Relaxed structures: Fddd TiGe2(111) on Fm-3m CaO(100)

4 cells of TiGe2(111) on 8 of CaO(100), with [1-10] along [001]; the film is strained by −1.7% and −3.6% in the plane and +1.7% along its normal. The learned potential PET-MAD placed the film on the substrate, for up to three pairs of terminations. DFT then relaxed up to 6 Å on each side of the interface, with the rest of the substrate held and the rest of the film rigid, and the same atoms of each slab alone.

The interface (64 Ca, 48 Ge, 64 O and 24 Ti atoms), relaxed in r2SCAN+rVV10:
200
Lattice="3.3892 3.3892 0 -13.5567 13.5567 0 0 0 44.8" pbc="T T F"
O -0.001 3.386 7.29
O 3.389 3.386 7.29
Ca -1.694 5.081 7.259
Ca 1.696 5.081 7.259
O -3.39 6.775 7.29
O -0.001 6.775 7.29
Ca -5.083 8.47 7.259
Ca -1.694 8.47 7.259
O -6.779 10.165 7.29
O -3.39 10.165 7.29
Ca -8.472 11.859 7.259
Ca -5.083 11.859 7.259
O -10.168 13.554 7.29
O -6.779 13.554 7.29
Ca -11.861 15.248 7.259
Ca -8.472 15.248 7.259
Ca 0.001 -0.001 9.625
O 1.694 1.694 9.635
Ca -3.388 3.388 9.625
Ca 0.001 3.388 9.625
O -1.695 5.084 9.635
O 1.694 5.084 9.635
Ca -6.778 6.777 9.625
Ca -3.389 6.777 9.625
O -5.085 8.473 9.635
O -1.695 8.473 9.635
Ca -10.167 10.167 9.625
Ca -6.778 10.166 9.625
O -8.474 11.862 9.635
O -5.085 11.862 9.635
Ca -10.167 13.556 9.625
O -8.474 15.251 9.635
O 0 0 12.016
Ca -1.695 1.695 12.016
Ca 1.695 1.695 12.016
O -3.389 3.389 12.016
O 0 3.389 12.016
Ca -5.084 5.084 12.016
Ca -1.695 5.084 12.016
O -6.778 6.778 12.016
O -3.389 6.778 12.016
Ca -8.473 8.473 12.016
Ca -5.084 8.473 12.016
O -10.167 10.167 12.016
O -6.778 10.168 12.016
Ca -11.862 11.862 12.016
Ca -8.473 11.862 12.016
O -10.167 13.557 12.016
Ca 0 0 14.413
O -1.695 1.695 14.413
O 1.695 1.695 14.413
Ca -3.389 3.389 14.413
Ca 0 3.389 14.413
O -5.084 5.084 14.413
O -1.695 5.084 14.413
Ca -6.778 6.778 14.413
Ca -3.389 6.778 14.413
O -8.473 8.473 14.413
O -5.084 8.473 14.413
Ca -10.167 10.167 14.413
Ca -6.778 10.168 14.413
O -11.862 11.862 14.413
O -8.473 11.862 14.413
Ca -10.167 13.557 14.413
O 0 0 16.809
Ca -1.695 1.695 16.809
Ca 1.695 1.695 16.809
O -3.389 3.389 16.809
O 0 3.389 16.809
Ca -5.084 5.084 16.809
Ca -1.695 5.084 16.809
O -6.778 6.778 16.809
O -3.389 6.778 16.809
Ca -8.473 8.473 16.809
Ca -5.084 8.473 16.809
O -10.167 10.167 16.809
O -6.778 10.168 16.809
Ca -11.862 11.862 16.809
Ca -8.473 11.862 16.809
O -10.167 13.557 16.809
Ca 0 0 19.206
O -1.695 1.695 19.206
O 1.695 1.695 19.206
Ca -3.389 3.389 19.206
Ca 0 3.389 19.206
O -5.084 5.084 19.206
O -1.695 5.084 19.206
Ca -6.778 6.778 19.206
Ca -3.389 6.778 19.206
O -8.473 8.473 19.206
O -5.084 8.473 19.206
Ca -10.167 10.167 19.206
Ca -6.778 10.168 19.206
O -11.862 11.862 19.206
O -8.473 11.862 19.206
Ca -10.167 13.557 19.206
Ca -11.831 11.861 21.549
O -10.158 13.576 21.537
O -0.011 0.051 21.607
Ca -1.657 1.701 21.594
O 0.018 3.415 21.645
Ca -1.695 5.082 21.642
Ca -5.11 8.456 21.616
Ca -1.731 8.458 21.609
O -6.784 10.144 21.552
O -3.377 10.109 21.63
O -10.166 10.166 21.556
Ca -8.471 11.86 21.558
Ca -5.109 11.856 21.561
Ca -11.836 15.263 21.593
O -3.408 6.745 21.66
O 0.003 6.773 21.674
O -11.819 11.869 23.815
O -8.472 11.865 23.825
O -5.121 11.854 23.825
O -1.69 5.066 23.909
O -5.13 8.424 23.896
Ca -6.873 10.175 23.895
Ca -10.095 13.567 23.867
O -11.812 15.284 23.859
Ca -13.392 13.479 24.028
Ca -6.785 13.559 23.993
Ca -3.365 3.368 24.061
Ca 0.118 3.401 24.051
Ca -3.49 6.744 24.08
Ca -3.547 10.232 24.071
O -1.617 1.756 24.239
O -1.785 8.377 24.242
Ge -1.263 1.856 26.241
Ge -1.765 8.127 26.257
Ge -5.981 10.472 26.743
Ge -10.334 12.947 26.742
Ge -1.324 5.55 27.132
Ge 2.841 2.925 27.245
Ge -5.533 7.98 27.164
Ge -9.81 10.492 27.275
Ti 0.363 3.664 27.686
Ti -3.725 6.346 27.703
Ti -7.929 8.895 27.771
Ti -8.852 14.777 27.779
Ti -2.589 3.463 28.486
Ti -3.443 9.402 28.507
Ti -7.699 11.918 28.622
Ti -11.954 14.43 28.626
Ge -0.841 1.573 28.945
Ge -1.618 7.564 28.938
Ge -10.129 12.609 29.15
Ge -5.867 10.085 29.152
Ge -0.497 4.772 29.84
Ge -4.704 7.288 29.881
Ge -8.967 9.811 29.94
Ge -9.852 15.75 29.931
Ge 1.262 2.878 30.28
Ge -2.918 5.427 30.268
Ge -7.125 7.968 30.29
Ge -8.014 13.902 30.308
Ge -1.735 2.568 31.233
Ge -2.559 8.496 31.234
Ge -6.814 11.051 31.311
Ge -11.072 13.596 31.308
Ti 0.041 0.765 31.611
Ti -0.778 6.689 31.605
Ti -5.003 9.225 31.63
Ti -9.259 11.774 31.636
Ti 0.455 3.839 32.577
Ti -3.781 6.381 32.577
Ti -8.018 8.923 32.577
Ti -8.865 14.854 32.577
Ge -1.988 4.556 32.899
Ge -6.225 7.098 32.899
Ge -7.072 13.029 32.899
Ge -11.309 15.571 32.899
Ge -0.789 1.738 33.904
Ge -1.636 7.669 33.904
Ge -5.873 10.211 33.904
Ge -10.109 12.753 33.904
Ge 0.148 5.796 34.271
Ge -4.088 8.338 34.271
Ge -8.325 10.879 34.271
Ge -12.561 13.421 34.271
Ge 1.34 2.989 35.107
Ge -2.897 5.531 35.107
Ge -7.133 8.073 35.107
Ge -7.98 14.004 35.107
Ti -1.098 3.704 35.607
Ti -5.335 6.246 35.607
Ti -6.182 12.177 35.607
Ti -10.418 14.719 35.607
Ti 0.054 0.856 36.457
Ti -0.793 6.787 36.457
Ti -5.029 9.329 36.457
Ti -9.266 11.87 36.457
Ge 1.035 5.112 36.927
Ge -3.201 7.654 36.927
Ge -7.438 10.196 36.927
Ge -11.674 12.738 36.927
Ge 1.554 2.647 37.592
Ge -2.682 5.189 37.592
Ge -6.919 7.731 37.592
Ge -7.766 13.662 37.592

The strained slab of Fddd TiGe2(111) alone (48 Ge and 24 Ti atoms), relaxed in r2SCAN+rVV10:
72
Lattice="3.3892 3.3892 0 -13.5567 13.5567 0 0 0 24" pbc="T T F"
Ge -0.992 1.937 6.474
Ge -1.838 7.866 6.475
Ge -6.074 10.408 6.475
Ge -10.311 12.95 6.475
Ge -1.322 5.412 7.127
Ge -5.558 7.954 7.127
Ge -9.795 10.496 7.127
Ge -10.642 16.428 7.128
Ti 0.488 3.729 7.644
Ti -3.748 6.271 7.644
Ti -7.985 8.813 7.644
Ti -8.832 14.744 7.644
Ti -2.608 3.432 8.493
Ti -3.456 9.364 8.493
Ti -7.692 11.906 8.492
Ti -11.928 14.447 8.493
Ge -0.8 1.597 8.953
Ge -1.648 7.528 8.954
Ge -5.885 10.07 8.954
Ge -10.121 12.612 8.954
Ge -0.497 4.732 9.808
Ge -4.733 7.274 9.807
Ge -8.969 9.816 9.808
Ge -9.817 15.747 9.808
Ge 1.316 2.876 10.197
Ge -2.92 5.418 10.197
Ge -7.157 7.959 10.197
Ge -8.004 13.89 10.197
Ge -1.724 2.561 11.189
Ge -2.571 8.492 11.189
Ge -6.808 11.034 11.19
Ge -11.044 13.576 11.19
Ti 0.075 0.745 11.529
Ti -0.772 6.676 11.529
Ti -5.009 9.218 11.529
Ti -9.245 11.76 11.529
Ti 0.471 3.825 12.484
Ti -3.766 6.367 12.484
Ti -8.002 8.909 12.484
Ti -8.85 14.84 12.484
Ge -1.973 4.542 12.806
Ge -6.209 7.083 12.806
Ge -7.057 13.015 12.806
Ge -11.293 15.556 12.806
Ge -0.773 1.723 13.811
Ge -1.621 7.654 13.811
Ge -5.857 10.196 13.811
Ge -10.094 12.738 13.811
Ge 0.164 5.781 14.179
Ge -4.073 8.323 14.179
Ge -8.309 10.865 14.179
Ge -12.546 13.407 14.179
Ge 1.355 2.975 15.014
Ge -2.881 5.516 15.014
Ge -7.118 8.058 15.014
Ge -7.965 13.989 15.014
Ti -1.083 3.69 15.514
Ti -5.319 6.231 15.514
Ti -6.167 12.162 15.514
Ti -10.403 14.704 15.514
Ti 0.07 0.841 16.365
Ti -0.778 6.772 16.365
Ti -5.014 9.314 16.365
Ti -9.251 11.856 16.365
Ge 1.051 5.098 16.835
Ge -3.186 7.639 16.835
Ge -7.422 10.181 16.835
Ge -11.659 12.723 16.835
Ge 1.57 2.632 17.499
Ge -2.667 5.174 17.499
Ge -6.903 7.716 17.499
Ge -7.75 13.647 17.499
